Relaxed surfaces of IrNi3O8 (P2/m)

Miller indices refer to the conventional cell with roughly a = 4.5 Å, b = 5.9 Å, c = 4.4 Å, beta = 90.5°. A slab's termination, or an adsorbate's site, needn't be the most stable one. Unless it was free, the lattice is the bulk crystal's, which may come from another functional.

A (10-1) slab (3 Ir, 9 Ni and 24 O atoms), relaxed in RPBE:
36
Lattice="5.9699 0 0 0 6.2533 0 0 0 23.1148" pbc="T T F"
O 1.496 3.396 7.124
O 4.474 3.396 7.124
O 2.985 1.453 8.123
O 2.985 5.383 8.056
O 0 5.357 8.219
O 0 1.484 8.324
Ir 0 3.419 8.318
Ni 2.985 3.424 8.328
Ni 1.539 0.286 8.434
Ni 4.431 0.286 8.434
O 1.527 3.476 9.574
O 4.443 3.476 9.574
O 1.534 0.154 10.334
O 4.436 0.154 10.334
O 2.985 2.147 11.393
O 0 2.118 11.471
Ir 0 0.215 11.557
Ni 2.985 0.215 11.557
Ni 1.528 3.342 11.557
Ni 4.442 3.342 11.557
O 0 4.566 11.644
O 2.985 4.537 11.722
O 1.534 0.276 12.781
O 4.436 0.276 12.781
O 1.527 3.208 13.541
O 4.443 3.208 13.541
Ni 1.539 0.145 14.681
Ni 4.431 0.145 14.681
Ir 0 3.265 14.797
Ni 2.985 3.26 14.787
O 0 5.2 14.79
O 0 1.327 14.896
O 2.985 5.23 14.991
O 2.985 1.301 15.059
O 1.496 3.288 15.991
O 4.474 3.288 15.991

A (10-1) slab with OH added as an adsorbate (1 H, 6 Ir, 18 Ni and 49 O atoms), relaxed in RPBE with the first 40 atoms held:
74
Lattice="5.9699 6.2533 0 -5.9699 6.2533 0 0 0 23.1148" pbc="T T F"
O -1.496 3.396 5.874
O 1.496 3.396 5.874
O -1.496 9.649 5.874
O 1.496 9.649 5.874
O -2.985 5.383 6.806
O 2.985 5.383 6.806
O -2.985 7.707 6.873
O 2.985 7.707 6.873
O 0 5.357 6.969
O 0 11.61 6.969
O 0 1.484 7.074
Ni -2.985 3.424 7.078
Ir 0 3.419 7.068
Ni 2.985 3.424 7.078
O 0 7.738 7.074
Ir 0 9.672 7.068
Ni -4.431 6.539 7.184
Ni -1.539 6.539 7.184
Ni 1.539 6.539 7.184
Ni 4.431 6.539 7.184
O -1.527 3.476 8.324
O 1.527 3.476 8.324
O -1.527 9.729 8.324
O 1.527 9.729 8.324
O -4.436 6.408 9.084
O -1.534 6.408 9.084
O 1.534 6.408 9.084
O 4.436 6.408 9.084
Ir 0 0.215 10.307
Ni -1.528 3.342 10.307
Ni 1.528 3.342 10.307
Ni -2.985 6.469 10.307
Ir 0 6.469 10.307
Ni 2.985 6.469 10.307
Ni -1.528 9.595 10.307
Ni 1.528 9.595 10.307
O 0 4.566 10.394
O 0 10.819 10.394
O -2.985 4.537 10.472
O 2.985 4.537 10.472
O -2.986 8.4 10.122
O 2.985 8.4 10.129
O 0.001 2.116 10.22
O 0.002 8.373 10.209
O 1.534 6.533 11.527
O 4.42 6.544 11.515
O -1.519 6.552 11.521
O -4.439 6.519 11.565
O -1.538 3.219 12.271
O 1.528 3.203 12.276
O -1.538 9.415 12.268
O 1.523 9.44 12.273
Ni -1.5 6.397 13.39
Ni 1.538 6.394 13.428
Ni 4.403 6.393 13.406
O -0.052 11.425 13.4
O -0.047 1.339 13.54
Ir -0.006 3.248 13.525
Ni -2.989 3.258 13.516
Ni 2.982 3.252 13.521
O 0.015 5.19 13.52
Ni -4.431 6.388 13.536
Ir -0.008 9.526 13.522
O 0.017 7.577 13.649
O -2.927 5.211 13.654
O 2.978 5.221 13.73
O -2.924 7.563 13.759
O 2.976 7.554 13.808
O -1.497 3.296 14.722
O 1.487 3.271 14.72
O -1.489 9.538 14.722
O 1.487 9.574 14.718
O -4.645 6.268 15.35
H -3.788 5.96 15.707

A (10-1) slab with OH added as an adsorbate (1 H, 6 Ir, 18 Ni and 49 O atoms), relaxed in RPBE with the first 40 atoms held:
74
Lattice="5.9699 6.2533 0 -5.9699 6.2533 0 0 0 23.1148" pbc="T T F"
O -1.496 3.396 5.874
O 1.496 3.396 5.874
O -1.496 9.649 5.874
O 1.496 9.649 5.874
O -2.985 5.383 6.806
O 2.985 5.383 6.806
O -2.985 7.707 6.873
O 2.985 7.707 6.873
O 0 5.357 6.969
O 0 11.61 6.969
O 0 1.484 7.074
Ni -2.985 3.424 7.078
Ir 0 3.419 7.068
Ni 2.985 3.424 7.078
O 0 7.738 7.074
Ir 0 9.672 7.068
Ni -4.431 6.539 7.184
Ni -1.539 6.539 7.184
Ni 1.539 6.539 7.184
Ni 4.431 6.539 7.184
O -1.527 3.476 8.324
O 1.527 3.476 8.324
O -1.527 9.729 8.324
O 1.527 9.729 8.324
O -4.436 6.408 9.084
O -1.534 6.408 9.084
O 1.534 6.408 9.084
O 4.436 6.408 9.084
Ir 0 0.215 10.307
Ni -1.528 3.342 10.307
Ni 1.528 3.342 10.307
Ni -2.985 6.469 10.307
Ir 0 6.469 10.307
Ni 2.985 6.469 10.307
Ni -1.528 9.595 10.307
Ni 1.528 9.595 10.307
O 0 4.566 10.394
O 0 10.819 10.394
O -2.985 4.537 10.472
O 2.985 4.537 10.472
O -2.985 8.399 10.138
O -0.004 2.12 10.219
O 0 8.371 10.221
O 2.987 8.402 10.155
O -4.446 6.527 11.538
O -1.533 6.521 11.533
O 1.531 6.535 11.532
O 4.439 6.547 11.53
O 1.543 3.154 12.263
O -1.523 9.447 12.276
O 1.533 9.449 12.288
O -1.493 3.203 12.364
Ni -4.44 6.387 13.437
Ni -1.542 6.384 13.436
Ni 1.532 6.394 13.426
Ni 4.425 6.39 13.423
Ni 3.008 3.248 13.522
Ir 0.069 3.273 13.538
Ir -0.005 9.509 13.539
O -0.007 11.447 13.53
Ni -3.015 3.239 13.569
O 0.019 5.199 13.583
O -0.007 7.575 13.643
O -2.995 5.207 13.736
O 2.985 5.223 13.708
O -0.013 1.324 13.765
O -2.982 7.536 13.807
O 2.983 7.558 13.82
O 1.552 3.28 14.729
O -1.5 9.541 14.733
O 1.475 9.534 14.75
O -1.498 3.405 14.929
H -0.909 1.77 15.709
O -1.434 2.534 16.048

A (10-1) slab with O2H added as an adsorbate (1 H, 6 Ir, 18 Ni and 50 O atoms), relaxed in RPBE with the first 40 atoms held:
75
Lattice="5.9699 6.2533 0 -5.9699 6.2533 0 0 0 23.1148" pbc="T T F"
O -1.496 3.396 5.874
O 1.496 3.396 5.874
O -1.496 9.649 5.874
O 1.496 9.649 5.874
O -2.985 5.383 6.806
O 2.985 5.383 6.806
O -2.985 7.707 6.873
O 2.985 7.707 6.873
O 0 5.357 6.969
O 0 11.61 6.969
O 0 1.484 7.074
Ni -2.985 3.424 7.078
Ir 0 3.419 7.068
Ni 2.985 3.424 7.078
O 0 7.738 7.074
Ir 0 9.672 7.068
Ni -4.431 6.539 7.184
Ni -1.539 6.539 7.184
Ni 1.539 6.539 7.184
Ni 4.431 6.539 7.184
O -1.527 3.476 8.324
O 1.527 3.476 8.324
O -1.527 9.729 8.324
O 1.527 9.729 8.324
O -4.436 6.408 9.084
O -1.534 6.408 9.084
O 1.534 6.408 9.084
O 4.436 6.408 9.084
Ir 0 0.215 10.307
Ni -1.528 3.342 10.307
Ni 1.528 3.342 10.307
Ni -2.985 6.469 10.307
Ir 0 6.469 10.307
Ni 2.985 6.469 10.307
Ni -1.528 9.595 10.307
Ni 1.528 9.595 10.307
O 0 4.566 10.394
O 0 10.819 10.394
O -2.985 4.537 10.472
O 2.985 4.537 10.472
O 2.985 8.399 10.144
O 0 2.118 10.221
O -2.982 8.402 10.155
O -0.003 8.372 10.225
O -4.439 6.536 11.532
O -1.532 6.538 11.532
O 1.527 6.522 11.534
O 4.438 6.522 11.533
O -1.521 3.196 12.281
O 1.53 3.199 12.289
O 1.547 9.43 12.275
O -1.496 9.468 12.359
Ni -4.438 6.393 13.425
Ni -1.541 6.399 13.433
Ni 1.532 6.397 13.427
Ni 4.432 6.389 13.434
Ni -2.96 3.255 13.531
Ir -0.005 3.261 13.541
O -0.003 5.194 13.537
Ir 0.071 9.51 13.547
O -0.005 1.323 13.647
Ni 2.957 3.254 13.556
O 0.018 11.448 13.59
O -2.981 5.23 13.721
O 2.972 5.221 13.729
O 0 7.581 13.7
O 2.991 7.545 13.803
O -2.991 7.564 13.81
O -1.497 3.288 14.738
O 1.552 9.535 14.739
O 1.487 3.274 14.759
O -1.531 9.685 14.903
O -1.515 8.736 16.014
H -3.204 9.101 16.765
O -2.285 9.32 17.05

A (10-1) slab with O2H added as an adsorbate (1 H, 6 Ir, 18 Ni and 50 O atoms), relaxed in RPBE with the first 40 atoms held:
75
Lattice="5.9699 6.2533 0 -5.9699 6.2533 0 0 0 23.1148" pbc="T T F"
O -1.496 3.396 5.874
O 1.496 3.396 5.874
O -1.496 9.649 5.874
O 1.496 9.649 5.874
O -2.985 5.383 6.806
O 2.985 5.383 6.806
O -2.985 7.707 6.873
O 2.985 7.707 6.873
O 0 5.357 6.969
O 0 11.61 6.969
O 0 1.484 7.074
Ni -2.985 3.424 7.078
Ir 0 3.419 7.068
Ni 2.985 3.424 7.078
O 0 7.738 7.074
Ir 0 9.672 7.068
Ni -4.431 6.539 7.184
Ni -1.539 6.539 7.184
Ni 1.539 6.539 7.184
Ni 4.431 6.539 7.184
O -1.527 3.476 8.324
O 1.527 3.476 8.324
O -1.527 9.729 8.324
O 1.527 9.729 8.324
O -4.436 6.408 9.084
O -1.534 6.408 9.084
O 1.534 6.408 9.084
O 4.436 6.408 9.084
Ir 0 0.215 10.307
Ni -1.528 3.342 10.307
Ni 1.528 3.342 10.307
Ni -2.985 6.469 10.307
Ir 0 6.469 10.307
Ni 2.985 6.469 10.307
Ni -1.528 9.595 10.307
Ni 1.528 9.595 10.307
O 0 4.566 10.394
O 0 10.819 10.394
O -2.985 4.537 10.472
O 2.985 4.537 10.472
O 2.985 8.399 10.143
O 0.004 2.119 10.228
O -2.988 8.402 10.159
O -0.001 8.371 10.223
O -4.437 6.538 11.531
O -1.531 6.532 11.532
O 1.532 6.519 11.532
O 4.442 6.525 11.532
O -1.548 3.187 12.27
O -1.531 9.452 12.294
O 1.522 9.452 12.277
O 1.498 3.221 12.379
Ni -4.428 6.407 13.434
Ni -1.528 6.396 13.424
Ni 1.541 6.388 13.434
Ni 4.44 6.403 13.425
Ni -3.012 3.26 13.526
Ir 0.01 9.52 13.543
O 0.008 11.452 13.533
Ir -0.078 3.257 13.556
Ni 3.033 3.262 13.576
O -0.022 5.193 13.589
O 0.01 7.578 13.646
O -0.007 1.335 13.684
O -2.99 5.236 13.721
O 3.011 5.229 13.729
O 2.978 7.549 13.798
O -2.968 7.565 13.823
O -1.564 3.284 14.739
O 1.502 9.545 14.738
O -1.467 9.533 14.763
O 1.531 3.436 14.882
O 1.55 3.117 16.26
O 1.45 1.686 16.496
H -3.569 7.695 16.498
